Relaxed surfaces of AlNi4 (P4/mmm)

Miller indices refer to the conventional cell with roughly a = 3.5 Å, c = 17.6 Å. A slab's termination, or an adsorbate's site, needn't be the most stable one. Unless it was free, the lattice is the bulk crystal's, which may come from another functional.

A (115) slab (16 Al and 64 Ni atoms, net moment 31.1 μB), relaxed in r2SCAN:
80
Lattice="4.9743 0 0 2.4872 21.5445 0 0 0 20.1301" pbc="T T F"
Al 4.974 18.682 6.939
Al 4.974 1.449 6.963
Al 4.974 10.043 6.964
Al 2.487 14.36 6.952
Ni 2.487 1.479 7.073
Ni 1.247 3.638 7.091
Ni 3.727 3.638 7.091
Ni 2.487 5.743 7.069
Ni 4.974 5.747 7.073
Ni 1.25 7.855 7.076
Ni 3.724 7.855 7.076
Ni 2.487 10.016 7.075
Ni 3.728 12.194 7.078
Ni 6.221 12.194 7.078
Ni 4.974 14.35 7.072
Ni 3.73 16.522 7.065
Ni 6.218 16.522 7.065
Ni 2.487 18.685 7.063
Ni 3.737 20.851 7.062
Ni 6.212 20.851 7.062
Ni 4.974 0.032 9.043
Ni 4.974 4.311 9.032
Ni 2.487 12.934 9.048
Ni 3.722 15.078 9.041
Ni 6.227 15.078 9.041
Ni 4.974 17.257 9.036
Ni 3.74 19.401 9.033
Ni 6.209 19.401 9.033
Al 2.487 0.024 9.055
Ni 1.239 2.189 9.073
Ni 3.735 2.189 9.073
Ni 2.487 4.307 9.077
Ni 1.24 6.44 9.057
Ni 3.734 6.44 9.057
Al 2.487 8.601 9.083
Ni 4.974 8.616 9.056
Ni 3.738 10.754 9.054
Ni 6.211 10.754 9.054
Al 4.974 12.921 9.081
Al 2.487 17.242 9.066
Al 4.974 15.812 11.049
Al 2.487 20.132 11.047
Ni 1.247 0.748 11.073
Ni 3.727 0.748 11.073
Ni 2.487 2.878 11.098
Ni 4.974 2.881 11.053
Ni 1.248 4.999 11.057
Ni 3.727 4.999 11.057
Ni 2.487 7.157 11.087
Al 4.974 7.165 11.075
Ni 1.235 9.332 11.097
Ni 3.74 9.332 11.097
Al 2.487 11.491 11.064
Ni 4.974 11.476 11.094
Ni 3.722 13.655 11.089
Ni 6.227 13.655 11.089
Ni 2.487 15.799 11.082
Ni 3.738 17.979 11.076
Ni 6.211 17.979 11.076
Ni 4.974 20.117 11.074
Ni 1.24 3.551 13.039
Ni 3.734 3.551 13.039
Ni 2.487 1.442 13.057
Ni 4.974 1.445 13.061
Ni 4.974 5.709 13.057
Ni 1.238 7.882 13.068
Ni 3.737 7.882 13.068
Ni 2.487 10.048 13.067
Ni 3.73 12.211 13.065
Ni 6.218 12.211 13.065
Ni 4.974 14.382 13.058
Ni 3.728 16.539 13.052
Ni 6.221 16.539 13.052
Ni 2.487 18.717 13.055
Ni 3.724 20.878 13.054
Ni 6.224 20.878 13.054
Al 2.487 5.739 13.167
Al 4.974 10.05 13.191
Al 2.487 14.373 13.178
Al 4.974 18.69 13.166

A (115) slab with H added as an adsorbate (16 Al, 1 H and 64 Ni atoms, net moment 30.4 μB), relaxed in r2SCAN with the first 40 atoms held:
81
Lattice="4.9743 0 0 2.4872 21.5445 0 0 0 20.1301" pbc="T T F"
Al 4.974 1.449 5.713
Al 4.974 10.043 5.714
Al 2.487 14.36 5.702
Al 4.974 18.682 5.689
Ni 2.487 1.479 5.823
Ni 1.247 3.638 5.841
Ni 3.727 3.638 5.841
Ni 2.487 5.743 5.819
Ni 4.974 5.747 5.823
Ni 1.25 7.855 5.826
Ni 3.724 7.855 5.826
Ni 2.487 10.016 5.825
Ni 3.728 12.194 5.828
Ni 6.221 12.194 5.828
Ni 4.974 14.35 5.822
Ni 3.73 16.522 5.815
Ni 6.218 16.522 5.815
Ni 2.487 18.685 5.813
Ni 3.737 20.851 5.812
Ni 6.212 20.851 5.812
Al 2.487 0.024 7.805
Ni 4.974 0.032 7.793
Ni 1.239 2.189 7.823
Ni 3.735 2.189 7.823
Ni 2.487 4.307 7.827
Ni 4.974 4.311 7.782
Ni 1.24 6.44 7.807
Ni 3.734 6.44 7.807
Al 2.487 8.601 7.833
Ni 4.974 8.616 7.806
Ni 3.738 10.754 7.804
Ni 6.211 10.754 7.804
Ni 2.487 12.934 7.798
Al 4.974 12.921 7.831
Ni 3.722 15.078 7.791
Ni 6.227 15.078 7.791
Al 2.487 17.242 7.816
Ni 4.974 17.257 7.786
Ni 3.74 19.401 7.783
Ni 6.209 19.401 7.783
Ni 1.247 0.75 9.823
Ni 3.727 0.75 9.823
Ni 2.487 2.881 9.847
Ni 4.974 2.881 9.802
Ni 1.242 5.001 9.806
Ni 3.732 5.001 9.806
Ni 2.487 7.166 9.838
Al 4.974 7.164 9.842
Ni 1.236 9.33 9.845
Ni 3.739 9.33 9.845
Al 2.487 11.493 9.81
Ni 4.974 11.478 9.841
Ni 3.722 13.657 9.838
Ni 6.227 13.657 9.838
Ni 2.487 15.8 9.832
Al 4.974 15.813 9.799
Ni 3.738 17.979 9.826
Ni 6.211 17.979 9.826
Al 2.487 20.133 9.797
Ni 4.974 20.118 9.824
Ni 2.487 1.447 11.806
Ni 4.974 1.441 11.814
Ni 1.238 3.548 11.785
Ni 3.736 3.548 11.785
Ni 4.974 5.717 11.848
Ni 2.487 10.042 11.803
Ni 3.73 12.211 11.811
Ni 6.218 12.211 11.811
Ni 4.974 14.382 11.807
Ni 3.728 16.541 11.801
Ni 6.221 16.541 11.801
Ni 2.487 18.716 11.803
Ni 3.724 20.877 11.804
Ni 6.225 20.877 11.804
Al 2.487 5.739 11.892
Ni 1.23 7.884 11.85
Ni 3.744 7.884 11.85
Al 4.974 10.054 11.931
Al 2.487 14.374 11.928
Al 4.974 18.691 11.916
H 4.974 7.146 12.765

A (115) slab with H added as an adsorbate (16 Al, 1 H and 64 Ni atoms, net moment 30.4 μB), relaxed in r2SCAN with the first 40 atoms held:
81
Lattice="4.9743 0 0 2.4872 21.5445 0 0 0 20.1301" pbc="T T F"
Al 4.974 1.449 5.713
Al 4.974 10.043 5.714
Al 2.487 14.36 5.702
Al 4.974 18.682 5.689
Ni 2.487 1.479 5.823
Ni 1.247 3.638 5.841
Ni 3.727 3.638 5.841
Ni 2.487 5.743 5.819
Ni 4.974 5.747 5.823
Ni 1.25 7.855 5.826
Ni 3.724 7.855 5.826
Ni 2.487 10.016 5.825
Ni 3.728 12.194 5.828
Ni 6.221 12.194 5.828
Ni 4.974 14.35 5.822
Ni 3.73 16.522 5.815
Ni 6.218 16.522 5.815
Ni 2.487 18.685 5.813
Ni 3.737 20.851 5.812
Ni 6.212 20.851 5.812
Al 2.487 0.024 7.805
Ni 4.974 0.032 7.793
Ni 1.239 2.189 7.823
Ni 3.735 2.189 7.823
Ni 2.487 4.307 7.827
Ni 4.974 4.311 7.782
Ni 1.24 6.44 7.807
Ni 3.734 6.44 7.807
Al 2.487 8.601 7.833
Ni 4.974 8.616 7.806
Ni 3.738 10.754 7.804
Ni 6.211 10.754 7.804
Ni 2.487 12.934 7.798
Al 4.974 12.921 7.831
Ni 3.722 15.078 7.791
Ni 6.227 15.078 7.791
Al 2.487 17.242 7.816
Ni 4.974 17.257 7.786
Ni 3.74 19.401 7.783
Ni 6.209 19.401 7.783
Ni 1.244 0.753 9.81
Ni 3.73 0.753 9.81
Ni 4.974 2.868 9.815
Ni 1.246 4.997 9.809
Ni 3.728 4.997 9.809
Ni 2.487 7.154 9.836
Al 4.974 7.165 9.824
Ni 1.235 9.331 9.846
Ni 3.74 9.331 9.846
Al 2.487 11.491 9.813
Ni 4.974 11.476 9.844
Ni 3.722 13.656 9.839
Ni 6.227 13.656 9.839
Ni 2.487 15.799 9.832
Al 4.974 15.814 9.798
Ni 3.737 17.98 9.824
Ni 6.211 17.98 9.824
Al 2.487 20.134 9.804
Ni 4.974 20.129 9.834
Ni 2.487 2.882 9.851
Ni 2.487 1.451 11.794
Ni 4.974 1.459 11.826
Ni 1.244 3.554 11.795
Ni 3.731 3.554 11.795
Ni 4.974 5.712 11.806
Ni 1.238 7.884 11.817
Ni 3.736 7.884 11.817
Ni 2.487 10.049 11.816
Ni 3.73 12.213 11.814
Ni 6.218 12.213 11.814
Ni 4.974 14.38 11.807
Ni 3.73 16.539 11.799
Ni 6.219 16.539 11.799
Ni 2.487 18.701 11.803
Ni 3.728 20.869 11.819
Ni 6.22 20.869 11.819
Al 2.487 5.744 11.92
Al 4.974 10.053 11.941
Al 2.487 14.376 11.929
Al 4.974 18.701 11.908
H 2.487 21.528 12.751

A (115) slab with S added as an adsorbate (16 Al, 64 Ni and 1 S atoms, net moment 30.1 μB), relaxed in r2SCAN with the first 40 atoms held:
81
Lattice="4.9743 0 0 2.4872 21.5445 0 0 0 20.1301" pbc="T T F"
Al 4.974 1.449 5.713
Al 4.974 10.043 5.714
Al 2.487 14.36 5.702
Al 4.974 18.682 5.689
Ni 2.487 1.479 5.823
Ni 1.247 3.638 5.841
Ni 3.727 3.638 5.841
Ni 2.487 5.743 5.819
Ni 4.974 5.747 5.823
Ni 1.25 7.855 5.826
Ni 3.724 7.855 5.826
Ni 2.487 10.016 5.825
Ni 3.728 12.194 5.828
Ni 6.221 12.194 5.828
Ni 4.974 14.35 5.822
Ni 3.73 16.522 5.815
Ni 6.218 16.522 5.815
Ni 2.487 18.685 5.813
Ni 3.737 20.851 5.812
Ni 6.212 20.851 5.812
Al 2.487 0.024 7.805
Ni 4.974 0.032 7.793
Ni 1.239 2.189 7.823
Ni 3.735 2.189 7.823
Ni 2.487 4.307 7.827
Ni 4.974 4.311 7.782
Ni 1.24 6.44 7.807
Ni 3.734 6.44 7.807
Al 2.487 8.601 7.833
Ni 4.974 8.616 7.806
Ni 3.738 10.754 7.804
Ni 6.211 10.754 7.804
Ni 2.487 12.934 7.798
Al 4.974 12.921 7.831
Ni 3.722 15.078 7.791
Ni 6.227 15.078 7.791
Al 2.487 17.242 7.816
Ni 4.974 17.257 7.786
Ni 3.74 19.401 7.783
Ni 6.209 19.401 7.783
Ni 1.244 0.754 9.826
Ni 3.731 0.754 9.826
Ni 4.974 2.878 9.807
Ni 1.247 5 9.807
Ni 3.727 5 9.807
Ni 2.487 7.16 9.834
Al 4.974 7.169 9.823
Ni 1.235 9.335 9.846
Ni 3.74 9.335 9.846
Al 2.487 11.493 9.812
Ni 4.974 11.479 9.844
Ni 3.722 13.656 9.838
Ni 6.227 13.656 9.838
Ni 2.487 15.795 9.831
Al 4.974 15.815 9.795
Ni 3.736 17.98 9.823
Ni 6.213 17.98 9.823
Al 2.487 20.137 9.822
Ni 4.974 20.123 9.816
Ni 2.487 2.879 9.859
Ni 2.487 1.476 11.824
Ni 1.243 3.585 11.789
Ni 3.732 3.585 11.789
Ni 4.974 5.73 11.806
Ni 1.237 7.895 11.817
Ni 3.737 7.895 11.817
Ni 2.487 10.053 11.815
Ni 3.73 12.214 11.814
Ni 6.219 12.214 11.814
Ni 4.974 14.378 11.805
Ni 3.73 16.53 11.797
Ni 6.219 16.53 11.797
Ni 2.487 18.68 11.816
Ni 3.762 20.844 11.846
Ni 6.186 20.844 11.846
Ni 4.974 1.517 11.856
Al 2.487 5.762 11.922
Al 4.974 10.059 11.941
Al 2.487 14.373 11.931
Al 4.974 18.687 11.891
S 4.974 0.008 13.399

A (115) slab with S added as an adsorbate (16 Al, 64 Ni and 1 S atoms, net moment 30.7 μB), relaxed in r2SCAN with the first 40 atoms held:
81
Lattice="4.9743 0 0 2.4872 21.5445 0 0 0 20.1301" pbc="T T F"
Al 4.974 1.449 5.713
Al 4.974 10.043 5.714
Al 2.487 14.36 5.702
Al 4.974 18.682 5.689
Ni 2.487 1.479 5.823
Ni 1.247 3.638 5.841
Ni 3.727 3.638 5.841
Ni 2.487 5.743 5.819
Ni 4.974 5.747 5.823
Ni 1.25 7.855 5.826
Ni 3.724 7.855 5.826
Ni 2.487 10.016 5.825
Ni 3.728 12.194 5.828
Ni 6.221 12.194 5.828
Ni 4.974 14.35 5.822
Ni 3.73 16.522 5.815
Ni 6.218 16.522 5.815
Ni 2.487 18.685 5.813
Ni 3.737 20.851 5.812
Ni 6.212 20.851 5.812
Al 2.487 0.024 7.805
Ni 4.974 0.032 7.793
Ni 1.239 2.189 7.823
Ni 3.735 2.189 7.823
Ni 2.487 4.307 7.827
Ni 4.974 4.311 7.782
Ni 1.24 6.44 7.807
Ni 3.734 6.44 7.807
Al 2.487 8.601 7.833
Ni 4.974 8.616 7.806
Ni 3.738 10.754 7.804
Ni 6.211 10.754 7.804
Ni 2.487 12.934 7.798
Al 4.974 12.921 7.831
Ni 3.722 15.078 7.791
Ni 6.227 15.078 7.791
Al 2.487 17.242 7.816
Ni 4.974 17.257 7.786
Ni 3.74 19.401 7.783
Ni 6.209 19.401 7.783
Ni 1.252 0.74 9.823
Ni 3.723 0.74 9.823
Ni 4.974 2.872 9.811
Ni 1.248 5.001 9.806
Ni 3.727 5.001 9.806
Ni 2.487 7.159 9.835
Al 4.974 7.166 9.824
Ni 1.234 9.334 9.846
Ni 3.74 9.334 9.846
Al 2.487 11.493 9.813
Ni 4.974 11.478 9.844
Ni 3.723 13.657 9.839
Ni 6.226 13.657 9.839
Ni 2.487 15.795 9.827
Al 4.974 15.819 9.797
Ni 3.728 17.979 9.827
Ni 6.221 17.979 9.827
Ni 4.974 20.132 9.818
Ni 2.487 2.873 9.851
Al 2.487 20.125 9.852
Ni 2.487 1.456 11.8
Ni 4.974 1.493 11.817
Ni 1.244 3.566 11.791
Ni 3.731 3.566 11.791
Ni 4.974 5.718 11.807
Ni 1.237 7.888 11.817
Ni 3.738 7.888 11.817
Ni 2.487 10.05 11.815
Ni 3.731 12.211 11.814
Ni 6.217 12.211 11.814
Ni 4.974 14.382 11.806
Ni 3.723 16.527 11.797
Ni 6.226 16.527 11.797
Al 2.487 5.753 11.919
Al 4.974 10.053 11.942
Al 2.487 14.365 11.932
Ni 2.487 18.692 11.928
Al 4.974 18.679 11.857
Ni 3.758 20.891 11.87
Ni 6.191 20.891 11.87
S 2.487 20.239 13.462

A (115) slab with S added as an adsorbate (16 Al, 64 Ni and 1 S atoms, net moment 30.1 μB), relaxed in r2SCAN with the first 40 atoms held:
81
Lattice="4.9743 0 0 2.4872 21.5445 0 0 0 20.1301" pbc="T T F"
Al 4.974 1.449 5.713
Al 4.974 10.043 5.714
Al 2.487 14.36 5.702
Al 4.974 18.682 5.689
Ni 2.487 1.479 5.823
Ni 1.247 3.638 5.841
Ni 3.727 3.638 5.841
Ni 2.487 5.743 5.819
Ni 4.974 5.747 5.823
Ni 1.25 7.855 5.826
Ni 3.724 7.855 5.826
Ni 2.487 10.016 5.825
Ni 3.728 12.194 5.828
Ni 6.221 12.194 5.828
Ni 4.974 14.35 5.822
Ni 3.73 16.522 5.815
Ni 6.218 16.522 5.815
Ni 2.487 18.685 5.813
Ni 3.737 20.851 5.812
Ni 6.212 20.851 5.812
Al 2.487 0.024 7.805
Ni 4.974 0.032 7.793
Ni 1.239 2.189 7.823
Ni 3.735 2.189 7.823
Ni 2.487 4.307 7.827
Ni 4.974 4.311 7.782
Ni 1.24 6.44 7.807
Ni 3.734 6.44 7.807
Al 2.487 8.601 7.833
Ni 4.974 8.616 7.806
Ni 3.738 10.754 7.804
Ni 6.211 10.754 7.804
Ni 2.487 12.934 7.798
Al 4.974 12.921 7.831
Ni 3.722 15.078 7.791
Ni 6.227 15.078 7.791
Al 2.487 17.242 7.816
Ni 4.974 17.257 7.786
Ni 3.74 19.401 7.783
Ni 6.209 19.401 7.783
Ni 1.247 0.758 9.823
Ni 3.727 0.758 9.823
Ni 2.487 2.883 9.845
Ni 4.974 2.884 9.799
Ni 1.257 4.99 9.813
Ni 3.717 4.99 9.813
Ni 2.487 7.158 9.833
Al 4.974 7.158 9.825
Ni 1.234 9.335 9.844
Ni 3.74 9.335 9.844
Al 2.487 11.493 9.812
Ni 4.974 11.478 9.843
Ni 3.722 13.657 9.838
Ni 6.226 13.657 9.838
Ni 2.487 15.799 9.831
Al 4.974 15.812 9.797
Ni 3.738 17.978 9.825
Ni 6.211 17.978 9.825
Al 2.487 20.135 9.794
Ni 4.974 20.12 9.826
Ni 2.487 1.409 11.788
Ni 1.265 3.582 11.843
Ni 3.709 3.582 11.843
Ni 4.974 5.746 11.811
Ni 1.241 7.893 11.812
Ni 3.733 7.893 11.812
Ni 2.487 10.054 11.814
Ni 3.731 12.214 11.814
Ni 6.218 12.214 11.814
Ni 4.974 14.379 11.808
Ni 3.728 16.531 11.8
Ni 6.221 16.531 11.8
Ni 2.487 18.698 11.805
Ni 3.725 20.841 11.8
Ni 6.224 20.841 11.8
Ni 4.974 1.376 11.865
Al 2.487 5.749 11.916
Al 4.974 10.056 11.94
Al 2.487 14.371 11.931
Al 4.974 18.673 11.92
S 4.974 2.861 13.403
